Relaxed structures: Cu(111) on TiC(001) (rock salt structure)

The metal film is strained to fit the substrate, and the learned potential PET-MAD placed it. DFT then relaxed the substrate's upper half and the film's two nearest planes, with the rest of the film rigid.

The substrate's slab alone (32 C and 32 Ti atoms), relaxed in r2SCAN+rVV10:
64
Lattice="3.0553 3.0553 0 -12.2212 12.2212 0 0 0 26.016" pbc="T T F"
C 1.528 1.527 5.5
C -1.527 4.582 5.5
C 1.528 4.582 5.5
C -4.583 7.637 5.5
C -1.527 7.637 5.5
C -7.638 10.692 5.5
C -4.583 10.693 5.5
C -7.638 13.748 5.5
Ti 0 0 5.599
Ti -3.055 3.055 5.599
Ti 0 3.055 5.599
Ti -6.11 6.11 5.599
Ti -3.055 6.11 5.599
Ti -9.165 9.166 5.599
Ti -6.11 9.166 5.599
Ti -9.165 12.221 5.599
C 0 0 7.687
Ti -1.528 1.528 7.687
Ti 1.528 1.528 7.687
C -3.055 3.055 7.687
C 0 3.055 7.687
Ti -4.583 4.583 7.687
Ti -1.528 4.583 7.687
C -6.111 6.111 7.687
C -3.055 6.111 7.687
Ti -7.638 7.638 7.687
Ti -4.583 7.638 7.687
C -9.166 9.166 7.687
C -6.111 9.166 7.687
Ti -10.694 10.694 7.687
Ti -7.638 10.694 7.687
C -9.166 12.221 7.687
Ti 0 0 9.821
C -1.528 1.527 9.84
C 1.528 1.528 9.84
Ti -3.055 3.055 9.821
Ti 0 3.055 9.821
C -4.583 4.583 9.84
C -1.528 4.583 9.84
Ti -6.111 6.111 9.821
Ti -3.055 6.111 9.821
C -7.638 7.638 9.84
C -4.583 7.638 9.84
Ti -9.166 9.166 9.821
Ti -6.111 9.166 9.821
C -10.694 10.693 9.84
C -7.638 10.693 9.84
Ti -9.166 12.221 9.821
Ti -1.527 1.527 11.922
Ti 1.528 1.527 11.922
Ti -4.583 4.583 11.922
Ti -1.527 4.583 11.922
Ti -7.638 7.638 11.922
Ti -4.583 7.638 11.922
Ti -10.693 10.693 11.922
Ti -7.638 10.693 11.922
C 0 0.001 12.027
C -3.056 3.056 12.027
C 0 3.056 12.027
C -6.111 6.112 12.027
C -3.056 6.112 12.027
C -9.166 9.167 12.027
C -6.111 9.167 12.027
C -9.166 12.222 12.027

The strained film alone (56 Cu atoms), relaxed in r2SCAN+rVV10:
56
Lattice="3.0553 3.0553 0 -12.2212 12.2212 0 0 0 26.016" pbc="T T F"
Cu -0.39 1.21 14.248
Cu -2.136 2.956 14.248
Cu 0.265 3.611 14.248
Cu -3.882 4.702 14.248
Cu -1.481 5.356 14.248
Cu -5.628 6.448 14.248
Cu -3.227 7.102 14.248
Cu -7.374 8.193 14.248
Cu -4.973 8.848 14.248
Cu -9.12 9.939 14.248
Cu -6.719 10.594 14.248
Cu -10.866 11.685 14.248
Cu -8.465 12.34 14.248
Cu -10.211 14.086 14.248
Cu 0.626 2.227 16.309
Cu -1.12 3.973 16.309
Cu 1.281 4.627 16.309
Cu -2.866 5.718 16.309
Cu -0.465 6.373 16.309
Cu -4.612 7.464 16.309
Cu -2.211 8.119 16.309
Cu -6.358 9.21 16.309
Cu -3.957 9.865 16.309
Cu -8.104 10.956 16.309
Cu -5.703 11.611 16.309
Cu -9.85 12.702 16.309
Cu -7.449 13.357 16.309
Cu -9.195 15.103 16.309
Cu -0.758 2.59 18.373
Cu 1.642 3.244 18.373
Cu -2.504 4.336 18.373
Cu -0.104 4.99 18.373
Cu -4.25 6.082 18.373
Cu -1.849 6.736 18.373
Cu -5.996 7.827 18.373
Cu -3.595 8.482 18.373
Cu -7.742 9.573 18.373
Cu -5.341 10.228 18.373
Cu -9.488 11.319 18.373
Cu -7.087 11.974 18.373
Cu -11.234 13.065 18.373
Cu -8.833 13.72 18.373
Cu -0.395 1.208 20.429
Cu -2.14 2.953 20.429
Cu 0.26 3.608 20.429
Cu -3.886 4.699 20.429
Cu -1.486 5.354 20.429
Cu -5.632 6.445 20.429
Cu -3.232 7.1 20.429
Cu -7.378 8.191 20.429
Cu -4.977 8.846 20.429
Cu -9.124 9.937 20.429
Cu -6.723 10.592 20.429
Cu -10.87 11.683 20.429
Cu -8.469 12.338 20.429
Cu -10.215 14.084 20.429
